Relaxed structures: P-3m1 ZrS2(0001) on I-42d CuGaS2(101)

8 cells of ZrS2(0001) on 3 of CuGaS2(101), with [1-100] along [11-1]; the film is strained by +1.1% and −1.5% in the plane and +0.3% along its normal. The learned potential PET-MAD placed the film on the substrate, for up to three pairs of terminations. DFT then relaxed up to 6 Å on each side of the interface, with the rest of the substrate held and the rest of the film rigid, and the same atoms of each slab alone.

The strained slab of P-3m1 ZrS2(0001) alone (64 S and 32 Zr atoms), relaxed in r2SCAN+rVV10:
96
Lattice="-2.6528 5.8653 0 -13.2638 -5.8653 0 0 0 33.6" pbc="T T F"
S -11.981 -3.353 6.615
S -8.665 -1.887 6.615
S -14.966 -1.154 6.615
S -5.349 -0.421 6.615
S -11.65 0.313 6.615
S -2.033 1.046 6.615
S -8.334 1.779 6.615
S -5.018 3.245 6.615
Zr -13.195 -5.08 8.058
Zr -9.879 -3.614 8.058
Zr -6.563 -2.148 8.058
Zr -12.864 -1.415 8.058
Zr -3.247 -0.682 8.058
Zr -9.548 0.052 8.058
Zr -6.232 1.518 8.058
Zr -2.916 2.984 8.058
S -14.08 -3.132 9.498
S -10.764 -1.666 9.498
S -7.448 -0.2 9.498
S -13.748 0.533 9.498
S -4.132 1.267 9.498
S -10.432 2 9.498
S -7.116 3.466 9.498
S -3.8 4.932 9.498
S -11.98 -3.388 12.421
S -8.664 -1.922 12.421
S -14.964 -1.188 12.421
S -5.348 -0.455 12.421
S -11.648 0.278 12.421
S -2.032 1.011 12.421
S -8.332 1.744 12.421
S -5.016 3.211 12.421
Zr -13.197 -5.11 13.867
Zr -9.881 -3.643 13.867
Zr -6.565 -2.177 13.867
Zr -12.865 -1.444 13.867
Zr -3.249 -0.711 13.867
Zr -9.549 0.023 13.867
Zr -6.233 1.489 13.867
Zr -2.917 2.955 13.867
S -14.078 -3.166 15.312
S -10.762 -1.7 15.312
S -7.447 -0.233 15.312
S -13.747 0.5 15.312
S -4.13 1.233 15.312
S -10.431 1.966 15.312
S -7.115 3.432 15.312
S -3.799 4.899 15.312
S -11.98 -3.388 18.296
S -8.664 -1.922 18.296
S -14.964 -1.188 18.296
S -5.348 -0.455 18.296
S -11.648 0.278 18.296
S -2.032 1.011 18.296
S -8.332 1.744 18.296
S -5.016 3.211 18.296
Zr -13.197 -5.11 19.742
Zr -9.881 -3.643 19.742
Zr -6.565 -2.177 19.742
Zr -12.865 -1.444 19.742
Zr -3.249 -0.711 19.742
Zr -9.549 0.023 19.742
Zr -6.233 1.489 19.742
Zr -2.917 2.955 19.742
S -14.078 -3.166 21.186
S -10.762 -1.7 21.186
S -7.447 -0.233 21.186
S -13.747 0.5 21.186
S -4.13 1.233 21.186
S -10.431 1.966 21.186
S -7.115 3.432 21.186
S -3.799 4.899 21.186
S -11.981 -3.421 24.105
S -8.665 -1.955 24.105
S -14.966 -1.222 24.105
S -5.349 -0.488 24.105
S -11.65 0.245 24.105
S -2.033 0.978 24.105
S -8.334 1.711 24.105
S -5.018 3.177 24.105
Zr -13.196 -5.135 25.543
Zr -9.88 -3.669 25.543
Zr -6.564 -2.202 25.543
Zr -12.864 -1.469 25.543
Zr -3.248 -0.736 25.543
Zr -9.548 -0.003 25.543
Zr -6.232 1.463 25.543
Zr -2.916 2.93 25.543
S -14.079 -3.199 26.985
S -10.763 -1.733 26.985
S -7.447 -0.266 26.985
S -13.747 0.467 26.985
S -4.131 1.2 26.985
S -10.431 1.933 26.985
S -7.115 3.399 26.985
S -3.799 4.866 26.985

The interface (30 Cu, 30 Ga, 124 S and 32 Zr atoms), relaxed in r2SCAN+rVV10:
216
Lattice="-2.6528 5.8653 0 -13.2638 -5.8653 0 0 0 60.48" pbc="T T F"
S -12.258 1.563 7.274
S -6.952 1.563 7.274
S -1.647 1.563 7.274
Cu -13.337 -5.598 7.828
Cu -10.684 0.267 7.828
Cu -5.378 0.267 7.828
Cu -13.569 -3.011 8.481
Cu -8.263 -3.011 8.481
Cu -5.611 2.854 8.481
S -14.495 -0.915 8.78
S -9.19 -0.915 8.78
S -3.884 -0.915 8.78
Ga -13.179 0.956 9.231
Ga -7.873 0.956 9.231
Ga -2.568 0.956 9.231
S -11.903 -3.18 9.937
S -9.251 2.685 9.937
S -3.945 2.685 9.937
Ga -10.619 -1.379 10.526
Ga -5.313 -1.379 10.526
Ga -2.66 4.486 10.526
S -11.946 0.38 11.111
S -6.64 0.38 11.111
S -1.335 0.38 11.111
Cu -13.263 -3.727 11.688
Cu -10.61 2.138 11.688
Cu -5.305 2.138 11.688
S -14.588 -1.967 12.287
S -9.282 -1.967 12.287
S -6.629 3.899 12.287
Cu -13.264 -0.2 12.879
Cu -7.958 -0.2 12.879
Cu -2.653 -0.2 12.879
S -11.937 -4.301 13.468
S -9.285 1.565 13.468
S -3.979 1.565 13.468
Ga -10.611 -2.533 14.062
Ga -7.958 3.332 14.062
Ga -2.653 3.332 14.062
S -11.94 -0.767 14.653
S -6.634 -0.767 14.653
S -3.982 5.098 14.653
Ga -13.264 -4.866 15.245
Ga -10.611 0.999 15.245
Ga -5.306 0.999 15.245
S -9.285 -3.099 15.839
S -6.632 2.767 15.839
S -1.326 2.767 15.839
Cu -13.264 -1.333 16.428
Cu -7.958 -1.333 16.428
Cu -5.306 4.532 16.428
S -14.588 0.433 17.019
S -9.282 0.433 17.019
S -3.977 0.433 17.019
Cu -10.611 -3.666 17.611
Cu -7.958 2.199 17.611
Cu -2.653 2.199 17.611
S -11.937 -1.901 18.2
S -6.632 -1.901 18.2
S -3.979 3.964 18.2
Ga -10.611 -0.134 18.794
Ga -5.306 -0.134 18.794
Ga -2.653 5.732 18.794
S -11.94 1.633 19.385
S -6.634 1.633 19.385
S -1.329 1.633 19.385
Ga -13.264 -2.466 19.977
Ga -7.958 -2.466 19.977
Ga -5.306 3.399 19.977
S -14.59 -0.699 20.57
S -9.285 -0.699 20.57
S -3.979 -0.699 20.57
Cu -13.264 1.066 21.16
Cu -7.958 1.066 21.16
Cu -2.653 1.066 21.16
S -11.935 -3.033 21.751
S -9.282 2.832 21.751
S -3.977 2.832 21.751
Cu -10.611 -1.267 22.343
Cu -5.306 -1.267 22.343
Cu -2.653 4.599 22.343
S -11.937 0.499 22.932
S -6.632 0.499 22.932
S -1.326 0.499 22.932
Ga -13.264 -3.599 23.526
Ga -10.611 2.266 23.526
Ga -5.306 2.266 23.526
S -14.593 -1.833 24.117
S -9.287 -1.833 24.117
S -6.634 4.032 24.117
Ga -13.254 -0.072 24.708
Ga -7.946 -0.074 24.708
Ga -2.64 -0.072 24.709
S -11.934 -4.178 25.303
S -9.277 1.687 25.3
S -3.968 1.692 25.301
Cu -10.614 -2.399 25.909
Cu -7.957 3.464 25.909
Cu -2.646 3.469 25.919
S -11.943 -0.628 26.484
S -6.63 -0.627 26.483
S -3.98 5.242 26.488
Cu -13.172 -4.794 27.145
Cu -10.517 1.059 27.132
Cu -5.214 1.069 27.131
S -14.494 -2.98 27.614
S -9.193 -2.996 27.588
S -6.54 2.88 27.598
Ga -7.951 -1.151 28.301
Ga -13.253 -1.126 28.32
Ga -2.651 -1.135 28.309
Ga -10.95 -3.383 28.899
Ga -8.306 2.457 28.887
Ga -2.999 2.476 28.907
S -14.634 0.528 29.022
S -9.329 0.501 29.002
S -4.032 0.521 29.007
S -6.614 -1.787 29.968
S -11.864 -1.719 29.963
S -3.933 4.133 29.964
S -9.249 -1.833 32.806
S -12.248 0.372 32.814
S -2.617 1.107 32.827
S -8.901 1.845 32.825
S -2.278 4.77 32.85
S -12.573 -3.306 32.852
S -5.927 -0.335 32.861
S -5.612 3.302 32.859
Zr -10.135 0.116 34.236
Zr -10.467 -3.551 34.273
Zr -7.152 -2.08 34.269
Zr -13.446 -1.357 34.29
Zr -3.834 -0.619 34.286
Zr -0.513 0.842 34.289
Zr -6.818 1.585 34.314
Zr -3.501 3.047 34.288
S -11.335 -1.597 35.71
S -8.054 -0.149 35.717
S -14.322 0.594 35.728
S -4.707 1.33 35.74
S -11.012 2.054 35.702
S -1.4 2.789 35.731
S -7.717 3.535 35.733
S -4.385 4.993 35.732
S -12.564 -3.335 38.692
S -9.248 -1.868 38.692
S -5.932 -0.402 38.692
S -12.233 0.331 38.692
S -2.616 1.064 38.692
S -8.917 1.797 38.692
S -5.601 3.264 38.692
S -2.285 4.73 38.692
Zr -10.465 -3.59 40.138
Zr -7.149 -2.124 40.138
Zr -13.45 -1.391 40.138
Zr -3.833 -0.658 40.138
Zr -10.134 0.076 40.138
Zr -0.517 0.809 40.138
Zr -6.818 1.542 40.138
Zr -3.502 3.008 40.138
S -11.347 -1.647 41.582
S -8.031 -0.18 41.582
S -14.331 0.553 41.582
S -4.715 1.286 41.582
S -11.015 2.019 41.582
S -1.399 2.752 41.582
S -7.699 3.486 41.582
S -4.383 4.952 41.582
S -12.564 -3.335 44.567
S -9.248 -1.868 44.567
S -5.932 -0.402 44.567
S -12.233 0.331 44.567
S -2.616 1.064 44.567
S -8.917 1.797 44.567
S -5.601 3.264 44.567
S -2.285 4.73 44.567
Zr -10.465 -3.59 46.013
Zr -7.149 -2.124 46.013
Zr -13.45 -1.391 46.013
Zr -3.833 -0.658 46.013
Zr -10.134 0.076 46.013
Zr -0.517 0.809 46.013
Zr -6.818 1.542 46.013
Zr -3.502 3.008 46.013
S -11.347 -1.647 47.457
S -8.031 -0.18 47.457
S -14.331 0.553 47.457
S -4.715 1.286 47.457
S -11.015 2.019 47.457
S -1.399 2.752 47.457
S -7.699 3.486 47.457
S -4.383 4.952 47.457
S -12.566 -3.368 50.376
S -9.25 -1.901 50.376
S -5.934 -0.435 50.376
S -12.234 0.298 50.376
S -2.618 1.031 50.376
S -8.918 1.764 50.376
S -5.602 3.231 50.376
S -2.286 4.697 50.376
Zr -10.464 -3.616 51.814
Zr -7.148 -2.149 51.814
Zr -13.449 -1.416 51.814
Zr -3.832 -0.683 51.814
Zr -10.133 0.05 51.814
Zr -0.516 0.783 51.814
Zr -6.817 1.516 51.814
Zr -3.501 2.983 51.814
S -11.347 -1.68 53.256
S -8.031 -0.213 53.256
S -14.331 0.52 53.256
S -4.715 1.253 53.256
S -11.015 1.986 53.256
S -1.399 2.719 53.256
S -7.699 3.453 53.256
S -4.383 4.919 53.256
